Relaxed structures from a DFT study of adsorbed atomic Cl on the (111) surface of Ag (Fm-3m); unreconstructed, with the A step (close-packed, with a square microfacet), on the vicinal (557) surface with terraces 14.1 Å wide, one Cl per 8.6 Å of step

They can include metastable forms, forms that only their symmetry keeps from distorting, and reference structures, such as a clean host or a free molecule. Many lattices were held, and may come from another functional.

A slab (28 Ag atoms), relaxed in PBEsol with the first 14 atoms held:
28
Lattice="2.8675 0 0 1.4338 14.2658 0 0 0 25" pbc="T T F"
Ag 3.584 9.727 5.498
Ag 2.151 12.176 5.905
Ag 2.151 0.36 6.313
Ag 0.717 2.81 6.72
Ag 2.151 5.26 7.128
Ag 3.584 7.709 7.536
Ag 2.151 10.159 7.943
Ag 3.584 12.609 8.351
Ag 0.717 0.793 8.758
Ag 2.151 3.242 9.166
Ag 0.717 5.692 9.573
Ag 2.151 8.142 9.981
Ag 3.584 10.591 10.389
Ag 2.151 13.041 10.796
Ag 2.151 1.228 11.186
Ag 0.717 3.687 11.595
Ag 2.151 6.146 12.018
Ag 3.584 8.578 12.432
Ag 2.151 11.036 12.82
Ag 3.584 13.493 13.22
Ag 0.717 1.683 13.617
Ag 2.151 4.159 14.009
Ag 0.717 6.61 14.519
Ag 2.151 9.05 14.859
Ag 3.584 11.479 15.253
Ag 2.151 13.904 15.645
Ag 2.151 2.05 16.047
Ag 0.717 4.453 16.365

A slab (84 Ag and 1 Cl atoms), relaxed in PBEsol with the first 42 atoms held:
85
Lattice="8.6026 0 0 4.3013 14.2658 0 0 0 25" pbc="T T F"
Ag 3.584 9.727 5.498
Ag 6.452 9.727 5.498
Ag 9.319 9.727 5.498
Ag 5.018 12.176 5.905
Ag 7.886 12.176 5.905
Ag 10.753 12.176 5.905
Ag 2.151 0.36 6.313
Ag 5.018 0.36 6.313
Ag 7.886 0.36 6.313
Ag 3.584 2.81 6.72
Ag 6.452 2.81 6.72
Ag 9.319 2.81 6.72
Ag 2.151 5.26 7.128
Ag 5.018 5.26 7.128
Ag 7.886 5.26 7.128
Ag 3.584 7.709 7.536
Ag 6.452 7.709 7.536
Ag 9.319 7.709 7.536
Ag 5.018 10.159 7.943
Ag 7.886 10.159 7.943
Ag 10.753 10.159 7.943
Ag 6.452 12.609 8.351
Ag 9.319 12.609 8.351
Ag 12.187 12.609 8.351
Ag 0.717 0.793 8.758
Ag 3.584 0.793 8.758
Ag 6.452 0.793 8.758
Ag 2.151 3.242 9.166
Ag 5.018 3.242 9.166
Ag 7.886 3.242 9.166
Ag 3.584 5.692 9.573
Ag 6.452 5.692 9.573
Ag 9.319 5.692 9.573
Ag 5.018 8.142 9.981
Ag 7.886 8.142 9.981
Ag 10.753 8.142 9.981
Ag 3.584 10.591 10.389
Ag 6.452 10.591 10.389
Ag 9.319 10.591 10.389
Ag 5.018 13.041 10.796
Ag 7.886 13.041 10.796
Ag 10.753 13.041 10.796
Ag 2.15 1.223 11.179
Ag 5.018 1.223 11.181
Ag 7.886 1.223 11.179
Ag 3.584 3.684 11.587
Ag 6.452 3.684 11.587
Ag 9.319 3.673 11.596
Ag 2.15 6.141 12.013
Ag 5.018 6.14 12.016
Ag 7.886 6.141 12.013
Ag 3.583 8.577 12.425
Ag 6.453 8.577 12.425
Ag 9.319 8.579 12.418
Ag 5.018 11.04 12.831
Ag 7.869 11.036 12.831
Ag 10.77 11.036 12.831
Ag 6.445 13.481 13.233
Ag 9.319 13.483 13.21
Ag 12.194 13.481 13.233
Ag 0.717 1.656 13.627
Ag 3.583 1.68 13.601
Ag 6.454 1.68 13.601
Ag 2.149 4.157 14.002
Ag 5.018 4.152 14.005
Ag 7.887 4.157 14.002
Ag 3.583 6.603 14.512
Ag 6.454 6.603 14.512
Ag 9.319 6.604 14.508
Ag 5.018 9.02 14.825
Ag 7.895 9.024 14.848
Ag 10.744 9.024 14.848
Ag 9.319 11.479 15.242
Ag 3.533 11.439 15.274
Ag 6.504 11.439 15.274
Ag 7.905 13.929 15.622
Ag 10.734 13.929 15.622
Ag 5.018 13.966 15.685
Ag 2.162 2.087 16.029
Ag 5.018 2.078 16.038
Ag 7.875 2.087 16.029
Ag 3.585 4.482 16.367
Ag 6.451 4.482 16.367
Ag 9.319 4.481 16.368
Cl 5.018 11.955 17.33

A slab (84 Ag and 1 Cl atoms), relaxed in PBEsol with the first 42 atoms held:
85
Lattice="8.6026 0 0 4.3013 14.2658 0 0 0 25" pbc="T T F"
Ag 3.584 9.727 5.498
Ag 6.452 9.727 5.498
Ag 9.319 9.727 5.498
Ag 5.018 12.176 5.905
Ag 7.886 12.176 5.905
Ag 10.753 12.176 5.905
Ag 2.151 0.36 6.313
Ag 5.018 0.36 6.313
Ag 7.886 0.36 6.313
Ag 3.584 2.81 6.72
Ag 6.452 2.81 6.72
Ag 9.319 2.81 6.72
Ag 2.151 5.26 7.128
Ag 5.018 5.26 7.128
Ag 7.886 5.26 7.128
Ag 3.584 7.709 7.536
Ag 6.452 7.709 7.536
Ag 9.319 7.709 7.536
Ag 5.018 10.159 7.943
Ag 7.886 10.159 7.943
Ag 10.753 10.159 7.943
Ag 6.452 12.609 8.351
Ag 9.319 12.609 8.351
Ag 12.187 12.609 8.351
Ag 0.717 0.793 8.758
Ag 3.584 0.793 8.758
Ag 6.452 0.793 8.758
Ag 2.151 3.242 9.166
Ag 5.018 3.242 9.166
Ag 7.886 3.242 9.166
Ag 3.584 5.692 9.573
Ag 6.452 5.692 9.573
Ag 9.319 5.692 9.573
Ag 5.018 8.142 9.981
Ag 7.886 8.142 9.981
Ag 10.753 8.142 9.981
Ag 3.584 10.591 10.389
Ag 6.452 10.591 10.389
Ag 9.319 10.591 10.389
Ag 5.018 13.041 10.796
Ag 7.886 13.041 10.796
Ag 10.753 13.041 10.796
Ag 2.151 1.225 11.178
Ag 5.016 1.216 11.185
Ag 7.888 1.216 11.185
Ag 3.585 3.683 11.586
Ag 6.452 3.683 11.585
Ag 9.319 3.683 11.586
Ag 2.151 6.138 12.012
Ag 5.019 6.143 12.009
Ag 7.885 6.143 12.009
Ag 3.571 8.581 12.447
Ag 6.452 8.579 12.412
Ag 9.333 8.581 12.447
Ag 5.006 11.036 12.827
Ag 7.898 11.036 12.827
Ag 10.753 11.029 12.844
Ag 6.452 13.494 13.213
Ag 9.321 13.469 13.237
Ag 12.185 13.469 13.237
Ag 0.716 1.678 13.601
Ag 3.585 1.678 13.601
Ag 6.452 1.678 13.599
Ag 2.151 4.147 14.002
Ag 5.02 4.148 14
Ag 7.884 4.148 14
Ag 3.592 6.594 14.5
Ag 6.452 6.598 14.509
Ag 9.312 6.594 14.5
Ag 5.037 9.038 14.835
Ag 7.866 9.038 14.835
Ag 10.753 8.995 14.891
Ag 6.452 11.494 15.24
Ag 3.623 11.498 15.296
Ag 9.281 11.498 15.296
Ag 5.027 13.924 15.646
Ag 7.877 13.924 15.646
Ag 10.753 13.942 15.635
Ag 2.151 2.068 16.032
Ag 5.015 2.068 16.03
Ag 7.889 2.068 16.03
Ag 3.584 4.468 16.363
Ag 6.452 4.468 16.364
Ag 9.32 4.468 16.363
Cl 10.753 10.351 17.113

A slab (84 Ag and 1 Cl atoms), relaxed in PBEsol with the first 42 atoms held:
85
Lattice="8.6026 0 0 4.3013 14.2658 0 0 0 25" pbc="T T F"
Ag 3.584 9.727 5.498
Ag 6.452 9.727 5.498
Ag 9.319 9.727 5.498
Ag 5.018 12.176 5.905
Ag 7.886 12.176 5.905
Ag 10.753 12.176 5.905
Ag 2.151 0.36 6.313
Ag 5.018 0.36 6.313
Ag 7.886 0.36 6.313
Ag 3.584 2.81 6.72
Ag 6.452 2.81 6.72
Ag 9.319 2.81 6.72
Ag 2.151 5.26 7.128
Ag 5.018 5.26 7.128
Ag 7.886 5.26 7.128
Ag 3.584 7.709 7.536
Ag 6.452 7.709 7.536
Ag 9.319 7.709 7.536
Ag 5.018 10.159 7.943
Ag 7.886 10.159 7.943
Ag 10.753 10.159 7.943
Ag 6.452 12.609 8.351
Ag 9.319 12.609 8.351
Ag 12.187 12.609 8.351
Ag 0.717 0.793 8.758
Ag 3.584 0.793 8.758
Ag 6.452 0.793 8.758
Ag 2.151 3.242 9.166
Ag 5.018 3.242 9.166
Ag 7.886 3.242 9.166
Ag 3.584 5.692 9.573
Ag 6.452 5.692 9.573
Ag 9.319 5.692 9.573
Ag 5.018 8.142 9.981
Ag 7.886 8.142 9.981
Ag 10.753 8.142 9.981
Ag 3.584 10.591 10.389
Ag 6.452 10.591 10.389
Ag 9.319 10.591 10.389
Ag 5.018 13.041 10.796
Ag 7.886 13.041 10.796
Ag 10.753 13.041 10.796
Ag 2.151 1.224 11.178
Ag 5.018 1.224 11.177
Ag 7.885 1.224 11.178
Ag 3.584 3.683 11.582
Ag 6.453 3.683 11.582
Ag 9.319 3.677 11.581
Ag 2.145 6.147 12.025
Ag 5.018 6.143 11.996
Ag 7.892 6.147 12.025
Ag 3.572 8.582 12.445
Ag 6.464 8.582 12.445
Ag 9.319 8.579 12.454
Ag 5.018 11.039 12.812
Ag 7.887 11.015 12.837
Ag 10.752 11.015 12.837
Ag 6.453 13.489 13.216
Ag 9.319 13.489 13.214
Ag 12.186 13.489 13.216
Ag 0.717 1.67 13.601
Ag 3.584 1.67 13.602
Ag 6.453 1.67 13.602
Ag 2.148 4.14 14.002
Ag 5.018 4.143 13.994
Ag 7.889 4.14 14.002
Ag 3.605 6.595 14.486
Ag 6.432 6.595 14.486
Ag 9.319 6.568 14.503
Ag 5.018 9.061 14.845
Ag 7.85 9.066 14.907
Ag 10.789 9.066 14.907
Ag 3.592 11.498 15.259
Ag 6.444 11.498 15.259
Ag 9.319 11.514 15.253
Ag 7.882 13.908 15.649
Ag 10.757 13.908 15.649
Ag 5.018 13.908 15.652
Ag 5.018 2.042 16.027
Ag 2.15 2.053 16.029
Ag 7.887 2.053 16.029
Ag 3.589 4.448 16.354
Ag 6.447 4.448 16.354
Ag 9.319 4.442 16.382
Cl 9.319 7.98 16.768

A slab (84 Ag and 1 Cl atoms), relaxed in PBEsol with the first 42 atoms held:
85
Lattice="8.6026 0 0 4.3013 14.2658 0 0 0 25" pbc="T T F"
Ag 3.584 9.727 5.498
Ag 6.452 9.727 5.498
Ag 9.319 9.727 5.498
Ag 5.018 12.176 5.905
Ag 7.886 12.176 5.905
Ag 10.753 12.176 5.905
Ag 2.151 0.36 6.313
Ag 5.018 0.36 6.313
Ag 7.886 0.36 6.313
Ag 3.584 2.81 6.72
Ag 6.452 2.81 6.72
Ag 9.319 2.81 6.72
Ag 2.151 5.26 7.128
Ag 5.018 5.26 7.128
Ag 7.886 5.26 7.128
Ag 3.584 7.709 7.536
Ag 6.452 7.709 7.536
Ag 9.319 7.709 7.536
Ag 5.018 10.159 7.943
Ag 7.886 10.159 7.943
Ag 10.753 10.159 7.943
Ag 6.452 12.609 8.351
Ag 9.319 12.609 8.351
Ag 12.187 12.609 8.351
Ag 0.717 0.793 8.758
Ag 3.584 0.793 8.758
Ag 6.452 0.793 8.758
Ag 2.151 3.242 9.166
Ag 5.018 3.242 9.166
Ag 7.886 3.242 9.166
Ag 3.584 5.692 9.573
Ag 6.452 5.692 9.573
Ag 9.319 5.692 9.573
Ag 5.018 8.142 9.981
Ag 7.886 8.142 9.981
Ag 10.753 8.142 9.981
Ag 3.584 10.591 10.389
Ag 6.452 10.591 10.389
Ag 9.319 10.591 10.389
Ag 5.018 13.041 10.796
Ag 7.886 13.041 10.796
Ag 10.753 13.041 10.796
Ag 2.153 1.225 11.182
Ag 5.016 1.225 11.182
Ag 7.886 1.23 11.205
Ag 3.584 3.68 11.586
Ag 6.448 3.683 11.589
Ag 9.323 3.683 11.589
Ag 2.152 6.142 12.013
Ag 5.017 6.142 12.013
Ag 7.886 6.143 12.015
Ag 3.584 8.569 12.441
Ag 6.45 8.576 12.434
Ag 9.321 8.576 12.434
Ag 5.018 11.03 12.819
Ag 7.886 11.03 12.82
Ag 10.754 11.03 12.819
Ag 6.451 13.484 13.216
Ag 9.321 13.484 13.216
Ag 12.187 13.485 13.213
Ag 0.74 1.678 13.629
Ag 3.584 1.681 13.633
Ag 6.429 1.678 13.629
Ag 2.163 4.149 14.014
Ag 5.006 4.149 14.014
Ag 7.886 4.146 13.989
Ag 3.584 6.601 14.532
Ag 6.447 6.612 14.508
Ag 9.324 6.612 14.508
Ag 5.017 9.042 14.864
Ag 7.886 9.042 14.862
Ag 10.755 9.042 14.864
Ag 3.584 11.463 15.261
Ag 6.449 11.461 15.26
Ag 9.323 11.461 15.26
Ag 5.012 13.874 15.64
Ag 7.886 13.866 15.62
Ag 10.759 13.874 15.64
Ag 7.886 2.049 16.018
Ag 2.113 2.02 16.069
Ag 5.056 2.02 16.069
Ag 6.475 4.484 16.341
Ag 9.296 4.484 16.341
Ag 3.584 4.56 16.388
Cl 3.584 2.696 18.137

A slab (84 Ag and 1 Cl atoms), relaxed in PBEsol with the first 42 atoms held:
85
Lattice="8.6026 0 0 4.3013 14.2658 0 0 0 25" pbc="T T F"
Ag 3.584 9.727 5.498
Ag 6.452 9.727 5.498
Ag 9.319 9.727 5.498
Ag 5.018 12.176 5.905
Ag 7.886 12.176 5.905
Ag 10.753 12.176 5.905
Ag 2.151 0.36 6.313
Ag 5.018 0.36 6.313
Ag 7.886 0.36 6.313
Ag 3.584 2.81 6.72
Ag 6.452 2.81 6.72
Ag 9.319 2.81 6.72
Ag 2.151 5.26 7.128
Ag 5.018 5.26 7.128
Ag 7.886 5.26 7.128
Ag 3.584 7.709 7.536
Ag 6.452 7.709 7.536
Ag 9.319 7.709 7.536
Ag 5.018 10.159 7.943
Ag 7.886 10.159 7.943
Ag 10.753 10.159 7.943
Ag 6.452 12.609 8.351
Ag 9.319 12.609 8.351
Ag 12.187 12.609 8.351
Ag 0.717 0.793 8.758
Ag 3.584 0.793 8.758
Ag 6.452 0.793 8.758
Ag 2.151 3.242 9.166
Ag 5.018 3.242 9.166
Ag 7.886 3.242 9.166
Ag 3.584 5.692 9.573
Ag 6.452 5.692 9.573
Ag 9.319 5.692 9.573
Ag 5.018 8.142 9.981
Ag 7.886 8.142 9.981
Ag 10.753 8.142 9.981
Ag 3.584 10.591 10.389
Ag 6.452 10.591 10.389
Ag 9.319 10.591 10.389
Ag 5.018 13.041 10.796
Ag 7.886 13.041 10.796
Ag 10.753 13.041 10.796
Ag 2.151 1.225 11.184
Ag 5.012 1.227 11.185
Ag 7.892 1.227 11.185
Ag 3.582 3.682 11.586
Ag 6.452 3.691 11.604
Ag 9.322 3.682 11.586
Ag 2.151 6.14 12.02
Ag 5.022 6.141 12.015
Ag 7.882 6.141 12.015
Ag 3.584 8.573 12.435
Ag 6.452 8.575 12.436
Ag 9.319 8.573 12.435
Ag 5.018 11.028 12.82
Ag 7.886 11.028 12.82
Ag 10.753 11.031 12.82
Ag 6.452 13.479 13.216
Ag 9.318 13.484 13.216
Ag 12.188 13.484 13.216
Ag 0.73 1.68 13.624
Ag 3.571 1.68 13.624
Ag 6.452 1.675 13.588
Ag 2.151 4.15 14.029
Ag 4.997 4.155 14.013
Ag 7.907 4.155 14.013
Ag 3.586 6.603 14.517
Ag 6.452 6.608 14.518
Ag 9.318 6.603 14.517
Ag 5.017 9.043 14.864
Ag 7.887 9.043 14.864
Ag 10.753 9.042 14.861
Ag 3.586 11.466 15.261
Ag 6.452 11.466 15.26
Ag 9.318 11.466 15.261
Ag 5.017 13.882 15.642
Ag 7.886 13.882 15.642
Ag 10.753 13.876 15.641
Ag 5.035 2.029 16.003
Ag 7.869 2.029 16.003
Ag 2.151 2.022 16.068
Ag 6.452 4.453 16.345
Ag 3.656 4.491 16.398
Ag 9.248 4.491 16.398
Cl 2.151 3.695 18.259

A slab (84 Ag and 1 Cl atoms), relaxed in PBEsol with the first 42 atoms held:
85
Lattice="8.6026 0 0 4.3013 14.2658 0 0 0 25" pbc="T T F"
Ag 3.584 9.727 5.498
Ag 6.452 9.727 5.498
Ag 9.319 9.727 5.498
Ag 5.018 12.176 5.905
Ag 7.886 12.176 5.905
Ag 10.753 12.176 5.905
Ag 2.151 0.36 6.313
Ag 5.018 0.36 6.313
Ag 7.886 0.36 6.313
Ag 3.584 2.81 6.72
Ag 6.452 2.81 6.72
Ag 9.319 2.81 6.72
Ag 2.151 5.26 7.128
Ag 5.018 5.26 7.128
Ag 7.886 5.26 7.128
Ag 3.584 7.709 7.536
Ag 6.452 7.709 7.536
Ag 9.319 7.709 7.536
Ag 5.018 10.159 7.943
Ag 7.886 10.159 7.943
Ag 10.753 10.159 7.943
Ag 6.452 12.609 8.351
Ag 9.319 12.609 8.351
Ag 12.187 12.609 8.351
Ag 0.717 0.793 8.758
Ag 3.584 0.793 8.758
Ag 6.452 0.793 8.758
Ag 2.151 3.242 9.166
Ag 5.018 3.242 9.166
Ag 7.886 3.242 9.166
Ag 3.584 5.692 9.573
Ag 6.452 5.692 9.573
Ag 9.319 5.692 9.573
Ag 5.018 8.142 9.981
Ag 7.886 8.142 9.981
Ag 10.753 8.142 9.981
Ag 3.584 10.591 10.389
Ag 6.452 10.591 10.389
Ag 9.319 10.591 10.389
Ag 5.018 13.041 10.796
Ag 7.886 13.041 10.796
Ag 10.753 13.041 10.796
Ag 2.151 1.221 11.183
Ag 5.018 1.224 11.181
Ag 7.886 1.221 11.183
Ag 3.584 3.686 11.586
Ag 6.452 3.686 11.586
Ag 9.319 3.68 11.59
Ag 2.151 6.145 12.015
Ag 5.018 6.141 12.016
Ag 7.885 6.145 12.015
Ag 3.59 8.583 12.44
Ag 6.446 8.583 12.44
Ag 9.319 8.581 12.417
Ag 5.018 11.038 12.833
Ag 7.872 11.037 12.828
Ag 10.767 11.037 12.828
Ag 6.448 13.481 13.233
Ag 9.319 13.491 13.214
Ag 12.191 13.481 13.233
Ag 0.717 1.67 13.612
Ag 3.585 1.683 13.603
Ag 6.452 1.683 13.603
Ag 2.151 4.153 14.003
Ag 5.018 4.154 14.005
Ag 7.885 4.153 14.003
Ag 3.584 6.604 14.517
Ag 6.452 6.604 14.517
Ag 9.319 6.598 14.513
Ag 7.902 9.024 14.844
Ag 10.737 9.024 14.844
Ag 5.018 9.029 14.861
Ag 9.319 11.486 15.239
Ag 3.522 11.467 15.27
Ag 6.515 11.467 15.27
Ag 7.901 13.928 15.637
Ag 10.738 13.928 15.637
Ag 5.018 13.926 15.656
Ag 2.153 2.061 16.035
Ag 5.018 2.07 16.038
Ag 7.883 2.061 16.035
Ag 3.582 4.468 16.365
Ag 6.454 4.468 16.365
Ag 9.319 4.462 16.368
Cl 5.018 11.147 17.273

A slab (84 Ag and 1 Cl atoms), relaxed in PBEsol with the first 42 atoms held:
85
Lattice="8.6026 0 0 4.3013 14.2658 0 0 0 25" pbc="T T F"
Ag 3.584 9.727 5.498
Ag 6.452 9.727 5.498
Ag 9.319 9.727 5.498
Ag 5.018 12.176 5.905
Ag 7.886 12.176 5.905
Ag 10.753 12.176 5.905
Ag 2.151 0.36 6.313
Ag 5.018 0.36 6.313
Ag 7.886 0.36 6.313
Ag 3.584 2.81 6.72
Ag 6.452 2.81 6.72
Ag 9.319 2.81 6.72
Ag 2.151 5.26 7.128
Ag 5.018 5.26 7.128
Ag 7.886 5.26 7.128
Ag 3.584 7.709 7.536
Ag 6.452 7.709 7.536
Ag 9.319 7.709 7.536
Ag 5.018 10.159 7.943
Ag 7.886 10.159 7.943
Ag 10.753 10.159 7.943
Ag 6.452 12.609 8.351
Ag 9.319 12.609 8.351
Ag 12.187 12.609 8.351
Ag 0.717 0.793 8.758
Ag 3.584 0.793 8.758
Ag 6.452 0.793 8.758
Ag 2.151 3.242 9.166
Ag 5.018 3.242 9.166
Ag 7.886 3.242 9.166
Ag 3.584 5.692 9.573
Ag 6.452 5.692 9.573
Ag 9.319 5.692 9.573
Ag 5.018 8.142 9.981
Ag 7.886 8.142 9.981
Ag 10.753 8.142 9.981
Ag 3.584 10.591 10.389
Ag 6.452 10.591 10.389
Ag 9.319 10.591 10.389
Ag 5.018 13.041 10.796
Ag 7.886 13.041 10.796
Ag 10.753 13.041 10.796
Ag 2.15 1.222 11.184
Ag 5.019 1.222 11.184
Ag 7.886 1.217 11.184
Ag 3.584 3.686 11.586
Ag 6.452 3.682 11.588
Ag 9.32 3.682 11.588
Ag 2.15 6.143 12.015
Ag 5.019 6.143 12.015
Ag 7.886 6.149 12.016
Ag 3.584 8.584 12.444
Ag 6.448 8.583 12.435
Ag 9.324 8.583 12.435
Ag 5.012 11.037 12.827
Ag 7.886 11.034 12.822
Ag 10.76 11.037 12.827
Ag 6.447 13.486 13.23
Ag 9.324 13.486 13.23
Ag 12.187 13.478 13.235
Ag 0.715 1.674 13.609
Ag 3.584 1.679 13.603
Ag 6.454 1.674 13.609
Ag 2.15 4.151 14.003
Ag 5.019 4.151 14.003
Ag 7.886 4.157 14.002
Ag 3.584 6.604 14.514
Ag 6.453 6.607 14.517
Ag 9.318 6.607 14.517
Ag 5.027 9.031 14.865
Ag 7.886 9.044 14.857
Ag 10.745 9.031 14.865
Ag 3.584 11.478 15.235
Ag 6.468 11.48 15.258
Ag 9.303 11.48 15.258
Ag 5.029 13.919 15.655
Ag 7.886 13.91 15.652
Ag 10.743 13.919 15.655
Ag 2.152 2.061 16.033
Ag 5.017 2.061 16.033
Ag 7.886 2.06 16.03
Ag 3.584 4.463 16.362
Ag 6.452 4.465 16.365
Ag 9.319 4.465 16.365
Cl 3.584 11.08 17.573

A slab (84 Ag and 1 Cl atoms), relaxed in PBEsol with the first 42 atoms held:
85
Lattice="8.6026 0 0 4.3013 14.2658 0 0 0 25" pbc="T T F"
Ag 3.584 9.727 5.498
Ag 6.452 9.727 5.498
Ag 9.319 9.727 5.498
Ag 5.018 12.176 5.905
Ag 7.886 12.176 5.905
Ag 10.753 12.176 5.905
Ag 2.151 0.36 6.313
Ag 5.018 0.36 6.313
Ag 7.886 0.36 6.313
Ag 3.584 2.81 6.72
Ag 6.452 2.81 6.72
Ag 9.319 2.81 6.72
Ag 2.151 5.26 7.128
Ag 5.018 5.26 7.128
Ag 7.886 5.26 7.128
Ag 3.584 7.709 7.536
Ag 6.452 7.709 7.536
Ag 9.319 7.709 7.536
Ag 5.018 10.159 7.943
Ag 7.886 10.159 7.943
Ag 10.753 10.159 7.943
Ag 6.452 12.609 8.351
Ag 9.319 12.609 8.351
Ag 12.187 12.609 8.351
Ag 0.717 0.793 8.758
Ag 3.584 0.793 8.758
Ag 6.452 0.793 8.758
Ag 2.151 3.242 9.166
Ag 5.018 3.242 9.166
Ag 7.886 3.242 9.166
Ag 3.584 5.692 9.573
Ag 6.452 5.692 9.573
Ag 9.319 5.692 9.573
Ag 5.018 8.142 9.981
Ag 7.886 8.142 9.981
Ag 10.753 8.142 9.981
Ag 3.584 10.591 10.389
Ag 6.452 10.591 10.389
Ag 9.319 10.591 10.389
Ag 5.018 13.041 10.796
Ag 7.886 13.041 10.796
Ag 10.753 13.041 10.796
Ag 2.151 1.23 11.18
Ag 5.015 1.229 11.179
Ag 7.889 1.229 11.179
Ag 3.585 3.687 11.587
Ag 6.452 3.692 11.61
Ag 9.319 3.687 11.587
Ag 2.151 6.141 12.017
Ag 5.022 6.141 12.016
Ag 7.882 6.141 12.016
Ag 3.585 8.587 12.429
Ag 6.452 8.577 12.436
Ag 9.319 8.587 12.429
Ag 5.02 11.038 12.819
Ag 7.884 11.038 12.819
Ag 10.753 11.044 12.82
Ag 6.452 13.492 13.219
Ag 9.318 13.494 13.219
Ag 12.188 13.494 13.219
Ag 0.718 1.684 13.602
Ag 3.583 1.684 13.602
Ag 6.452 1.679 13.592
Ag 2.151 4.167 14.035
Ag 4.991 4.16 14.031
Ag 7.913 4.16 14.031
Ag 3.589 6.626 14.49
Ag 6.452 6.612 14.518
Ag 9.314 6.626 14.49
Ag 5.019 9.058 14.862
Ag 7.885 9.058 14.862
Ag 10.753 9.061 14.856
Ag 3.585 11.482 15.261
Ag 6.452 11.484 15.263
Ag 9.319 11.482 15.261
Ag 5.017 13.899 15.648
Ag 7.887 13.899 15.648
Ag 10.753 13.903 15.646
Ag 2.151 2.062 15.993
Ag 5.016 2.051 16.007
Ag 7.888 2.051 16.007
Ag 3.653 4.505 16.436
Ag 6.452 4.452 16.358
Ag 9.251 4.505 16.436
Cl 2.151 5.219 18.231
